Relaxed structures: Ca3Pt2Ga9

One point defect at a time was put into Ca3Pt2Ga9: Ca vacancy (12-fold site); Ga vacancy (5-fold site); Ca-on-Pt antisite. The perfect cell has 28 atoms. Its lattice was held, and the atoms relaxed.

Ca3Pt2Ga9 (C2/m), relaxed in r2SCAN:
{"group": "C2/m", "cell": {"a": 13.164, "b": 9.914, "c": 4.255, "beta": 108.86}, "sites": [["Ca", "2a", 0, 0, 0], ["Ca", "4i", 0.1797, 0.5, 0.6799], ["Ga", "2b", 0, 0.5, 0], ["Ga", "8j", 0.1254, 0.2809, 0.1253], ["Ga", "8j", 0.1729, 0.1311, 0.673], ["Pt", "4h", 0, 0.2663, 0.5]]}

Ca3Pt2Ga9 (C2/m), relaxed in PBEsol:
{"group": "C2/m", "cell": {"a": 13.087, "b": 9.865, "c": 4.23, "beta": 108.86}, "sites": [["Ca", "2a", 0, 0, 0], ["Ca", "4i", 0.1795, 0.5, 0.6794], ["Ga", "2b", 0, 0.5, 0], ["Ga", "8j", 0.1253, 0.2808, 0.1254], ["Ga", "8j", 0.1733, 0.1309, 0.6732], ["Pt", "4h", 0, 0.2673, 0.5]]}

A neutral Ca vacancy (12-fold site) in Ca3Pt2Ga9 (C2/m), 28-atom cell, relaxed in r2SCAN:
27
Lattice="-2.1275 4.9572 6.2287 -2.1275 -4.9572 6.2287 8.5099 0 0" pbc="T T T"
Ca 0.042 0 0.036
Ca 4.215 0 0.049
Ga 2.116 -1.299 2.208
Ga 2.116 1.299 2.208
Ga 6.425 -1.288 2.27
Ga 6.425 1.288 2.27
Ca 4.224 0 4.187
Ga 2.12 -2.194 4.652
Ga 6.389 -2.15 4.692
Ga 6.389 2.15 4.692
Ga 2.12 2.194 4.652
Ga 1.412 0 5.93
Ga -1.527 0 6.048
Pt 4.258 -2.48 6.251
Pt 0 -2.26 6.259
Pt 0 2.26 6.259
Pt 4.258 2.48 6.251
Ga 2.146 -2.15 7.735
Ga 2.146 2.15 7.735
Ga -2.129 -2.138 7.771
Ga -2.129 2.138 7.771
Ca 4.277 0 8.256
Ca -0.006 0 8.635
Ga -2.175 -1.32 10.316
Ga 2.19 -1.305 10.253
Ga -2.175 1.32 10.316
Ga 2.19 1.305 10.253

A neutral Ca vacancy (12-fold site) in Ca3Pt2Ga9 (C2/m), 28-atom cell, relaxed in PBEsol:
27
Lattice="-2.1151 4.9323 6.1925 -2.1151 -4.9323 6.1925 8.4606 0 0" pbc="T T T"
Ca 0.037 0 0.033
Ca 4.193 0 0.051
Ga 2.101 -1.291 2.209
Ga 2.101 1.291 2.209
Ga 6.383 -1.281 2.264
Ga 6.383 1.281 2.264
Ca 4.2 0 4.173
Ga 2.114 -2.196 4.632
Ga 2.114 2.196 4.632
Ga 6.349 -2.141 4.672
Ga 6.349 2.141 4.672
Ga 1.42 0 5.904
Ga -1.523 0 6.021
Pt 4.234 -2.461 6.212
Pt 0 -2.264 6.221
Pt 0 2.264 6.221
Pt 4.234 2.461 6.212
Ga -2.119 -2.122 7.721
Ga 2.133 -2.131 7.682
Ga -2.119 2.122 7.721
Ga 2.133 2.131 7.682
Ca 4.252 0 8.191
Ca -0.006 0 8.581
Ga -2.167 -1.307 10.244
Ga 2.182 -1.294 10.182
Ga -2.167 1.307 10.244
Ga 2.182 1.294 10.182

A neutral Ga vacancy (5-fold site) in Ca3Pt2Ga9 (C2/m), 28-atom cell, relaxed in r2SCAN:
27
Lattice="-2.1275 4.9572 6.2287 -2.1275 -4.9572 6.2287 8.5099 0 0" pbc="T T T"
Ga 2.156 -1.327 2.12
Ga 2.224 1.363 2.149
Ga 6.333 -1.267 2.192
Ga 6.278 1.382 2.237
Ca 0.023 0.047 3.824
Ca 4.232 0.007 4.136
Ga 2.126 -2.175 4.657
Ga 6.392 -2.133 4.657
Ga 6.242 2.223 4.718
Ga 2.253 2.257 4.662
Pt 4.307 -2.458 6.203
Pt -0.031 -2.303 6.179
Ga 1.771 0.046 6.207
Pt 4.245 2.419 6.243
Ca 2.158 4.938 6.215
Ca 6.339 4.951 6.226
Ga -1.74 -0.008 6.251
Pt -0.013 2.068 6.254
Ga 2.146 -2.137 7.596
Ga -2.13 -2.173 7.784
Ga -2.143 2.212 7.848
Ga 2.129 2.208 7.77
Ca 4.249 -0.007 8.346
Ca 0.057 -0.095 8.691
Ga 2.183 1.314 10.248
Ga -2.167 1.249 10.308
Ga -2.176 -1.391 10.385

A neutral Ga vacancy (5-fold site) in Ca3Pt2Ga9 (C2/m), 28-atom cell, relaxed in PBEsol:
27
Lattice="-2.1151 4.9323 6.1925 -2.1151 -4.9323 6.1925 8.4606 0 0" pbc="T T T"
Ca 8.432 -0.002 0.01
Ga 2.146 -1.317 2.113
Ga 2.201 1.344 2.142
Ga 6.295 -1.263 2.183
Ga 6.256 1.358 2.218
Ca 0.021 0.04 3.811
Ca 4.209 0.005 4.11
Ga 2.125 -2.173 4.628
Ga 6.347 -2.122 4.636
Ga 2.246 2.258 4.625
Ga 6.192 2.242 4.665
Pt -0.024 -2.279 6.149
Pt 4.27 -2.433 6.164
Ga -1.753 0.017 6.205
Ga 1.778 0.041 6.166
Pt -0.011 2.076 6.208
Pt 4.221 2.383 6.21
Ca 2.137 4.914 6.187
Ga 2.133 -2.127 7.595
Ga -2.117 -2.16 7.735
Ga 2.116 2.184 7.735
Ga -2.13 2.204 7.797
Ca 4.231 -0.008 8.29
Ca 0.043 -0.082 8.624
Ga -2.155 1.248 10.245
Ga 2.178 1.253 10.199
Ga -2.163 -1.377 10.309

A neutral Ca-on-Pt antisite in Ca3Pt2Ga9 (C2/m), 28-atom cell, relaxed in r2SCAN:
28
Lattice="-2.1275 4.9572 6.2287 -2.1275 -4.9572 6.2287 8.5099 0 0" pbc="T T T"
Ga 2.146 1.341 1.847
Ga 6.368 1.296 1.934
Ga 6.37 -1.298 2.045
Ga 2.158 -1.324 2.057
Ca 0.021 -0.042 3.658
Ca 4.236 0.024 3.773
Ga 2.193 2.206 4.392
Ga 6.31 2.176 4.397
Ga 2.126 -2.174 4.562
Ga 6.38 -2.169 4.568
Pt 4.255 -1.903 6.229
Pt 0 -1.645 6.229
Ga 2.351 -0.057 6.248
Ga 6.159 -0.057 6.21
Ca 0 1.634 6.229
Pt 4.255 2.04 6.229
Ca 2.182 4.915 6.226
Ca 6.328 4.915 6.231
Ga -2.126 -2.174 7.896
Ga 2.13 -2.169 7.89
Ga -2.193 2.206 8.065
Ga 2.2 2.176 8.06
Ca 4.274 0.024 8.685
Ca -0.021 -0.042 8.8
Ga -2.158 -1.324 10.4
Ga 2.14 -1.298 10.412
Ga 2.142 1.296 10.523
Ga -2.146 1.341 10.61

A neutral Ca-on-Pt antisite in Ca3Pt2Ga9 (C2/m), 28-atom cell, relaxed in PBEsol:
28
Lattice="-2.1151 4.9323 6.1925 -2.1151 -4.9323 6.1925 8.4606 0 0" pbc="T T T"
Ga 2.133 1.324 1.819
Ga 6.331 1.29 1.921
Ga 2.147 -1.319 2.032
Ga 6.334 -1.287 2.035
Ca 0.023 -0.04 3.63
Ca 4.21 0.022 3.741
Ga 2.176 2.187 4.366
Ga 6.275 2.158 4.381
Ga 2.11 -2.155 4.537
Ga 6.348 -2.147 4.546
Pt 4.23 -1.895 6.192
Pt 0 -1.634 6.192
Ga 2.352 -0.039 6.207
Ga 6.109 -0.039 6.178
Ca 0 1.611 6.192
Pt 4.23 2.021 6.192
Ca 2.176 4.888 6.189
Ca 6.284 4.888 6.196
Ga -2.11 -2.155 7.848
Ga 2.113 -2.147 7.839
Ga -2.176 2.187 8.019
Ga 2.185 2.158 8.004
Ca 4.25 0.022 8.643
Ca -0.023 -0.04 8.754
Ga -2.147 -1.319 10.353
Ga 2.127 -1.287 10.35
Ga 2.13 1.29 10.464
Ga -2.133 1.324 10.566
